Relaxed structures: In0.875Ga0.125As/In0.8125Al0.1875As0.8125P0.1875 on In0.875Al0.125As(001)

Each layer is strained to the substrate's lattice, and an alloy is one quasirandom cell.

Bulk In0.8125Al0.1875As0.8125P0.1875, strained in its (001) plane (3 Al, 13 As, 13 In and 3 P atoms), relaxed in r2SCAN+rVV10:
32
Lattice="8.5334 0 0 0 8.5334 0 0 0 11.7727" pbc="T T T"
In 4.243 4.325 0.744
In 4.278 8.47 0.697
In 8.518 8.464 0.709
In 0.02 4.332 0.756
P 2.139 4.289 2.195
As 2.137 8.519 2.198
As 6.39 4.384 2.28
As 6.389 8.414 2.284
In 6.397 2.141 3.695
In 2.136 2.18 3.65
In 2.177 6.362 3.679
Al 6.349 6.389 3.719
P 4.356 6.385 5.063
As 8.443 6.386 5.052
As 4.251 2.149 5.211
As 0.016 2.151 5.207
In 4.246 4.363 6.648
In 4.278 8.439 6.602
In 8.527 8.477 6.637
In 0.028 4.33 6.682
P 2.144 4.389 8.144
As 2.144 8.417 8.149
As 6.395 4.373 8.17
As 6.394 8.427 8.174
In 2.139 2.179 9.518
Al 2.135 6.353 9.517
In 6.396 2.14 9.569
Al 6.4 6.39 9.57
As 0.014 6.38 10.856
As 4.253 6.38 10.855
As 0.007 2.146 11.066
As 4.26 2.146 11.063

A superlattice of the two layers (4 Al, 43 As, 3 Ga, 41 In and 5 P atoms), relaxed in r2SCAN:
96
Lattice="8.5334 0 0 0 8.5334 0 0 0 35.7541" pbc="T T T"
Ga 4.293 4.321 0.703
In 8.519 4.282 0.738
In 4.279 8.478 0.686
In 8.531 8.513 0.717
As 2.245 4.284 2.132
As 6.395 0.001 2.228
As 6.296 4.271 2.164
As 2.147 8.524 2.218
In 2.166 2.157 3.721
In 6.373 2.151 3.724
In 2.154 6.382 3.722
In 6.383 6.387 3.723
As 8.525 2.141 5.245
As 0 6.392 5.229
As 4.28 2.133 5.297
As 4.269 6.403 5.263
In 4.289 4.287 6.799
In 8.511 4.281 6.781
In 4.287 8.515 6.808
In 8.51 8.518 6.791
As 2.138 0.002 8.302
As 2.13 4.266 8.274
As 6.404 4.363 8.362
As 6.39 8.432 8.391
In 6.384 2.147 9.806
In 2.155 2.15 9.81
In 2.149 6.385 9.808
Ga 6.383 6.378 9.809
As 8.433 6.401 11.202
As 0.001 2.128 11.29
As 4.363 6.309 11.285
As 4.272 2.227 11.369
Ga 4.288 4.284 12.752
In 8.518 4.287 12.761
In 4.292 8.516 12.772
In 8.507 8.51 12.774
As 2.237 4.283 14.17
As 6.3 4.269 14.199
As 6.399 0.003 14.325
As 2.132 8.527 14.268
In 2.15 2.162 15.766
In 6.384 2.176 15.793
In 2.156 6.38 15.763
In 6.375 6.363 15.786
As 4.267 2.15 17.334
As 8.532 2.169 17.312
As 0.006 6.367 17.275
As 4.258 6.388 17.324
In 4.29 8.53 18.833
In 8.503 8.514 18.797
In 0.021 4.29 18.879
In 4.24 4.275 18.875
As 2.124 0.013 20.299
P 2.135 4.265 20.32
As 6.391 4.365 20.403
As 6.4 8.439 20.41
In 6.4 2.145 21.841
In 2.13 2.176 21.793
In 2.174 6.37 21.766
Al 6.348 6.391 21.821
P 4.352 6.388 23.164
As 8.444 6.387 23.154
As 4.249 2.149 23.343
As 0.015 2.152 23.347
In 4.277 8.435 24.719
In 0.028 4.341 24.799
In 4.247 4.37 24.765
In 8.527 8.468 24.752
P 2.141 4.39 26.262
As 6.397 4.375 26.29
As 2.141 8.415 26.262
As 6.394 8.424 26.287
In 2.133 2.175 27.637
Al 2.131 6.354 27.625
In 6.4 2.136 27.686
Al 6.402 6.394 27.683
As 0.014 6.391 28.97
As 4.251 6.381 28.95
As 0.006 2.133 29.198
As 4.259 2.141 29.174
In 0.019 4.34 30.632
In 4.244 4.332 30.609
In 4.269 8.458 30.572
In 8.52 8.451 30.631
P 2.143 4.305 32.057
As 6.386 4.396 32.144
As 2.159 8.499 32.113
As 6.36 8.39 32.178
In 6.374 2.146 33.531
In 2.163 2.202 33.504
In 2.202 6.334 33.6
Al 6.326 6.368 33.627
As 8.438 6.388 34.933
As 0.01 2.138 34.991
P 4.363 6.286 35.038
As 4.262 2.242 35.09
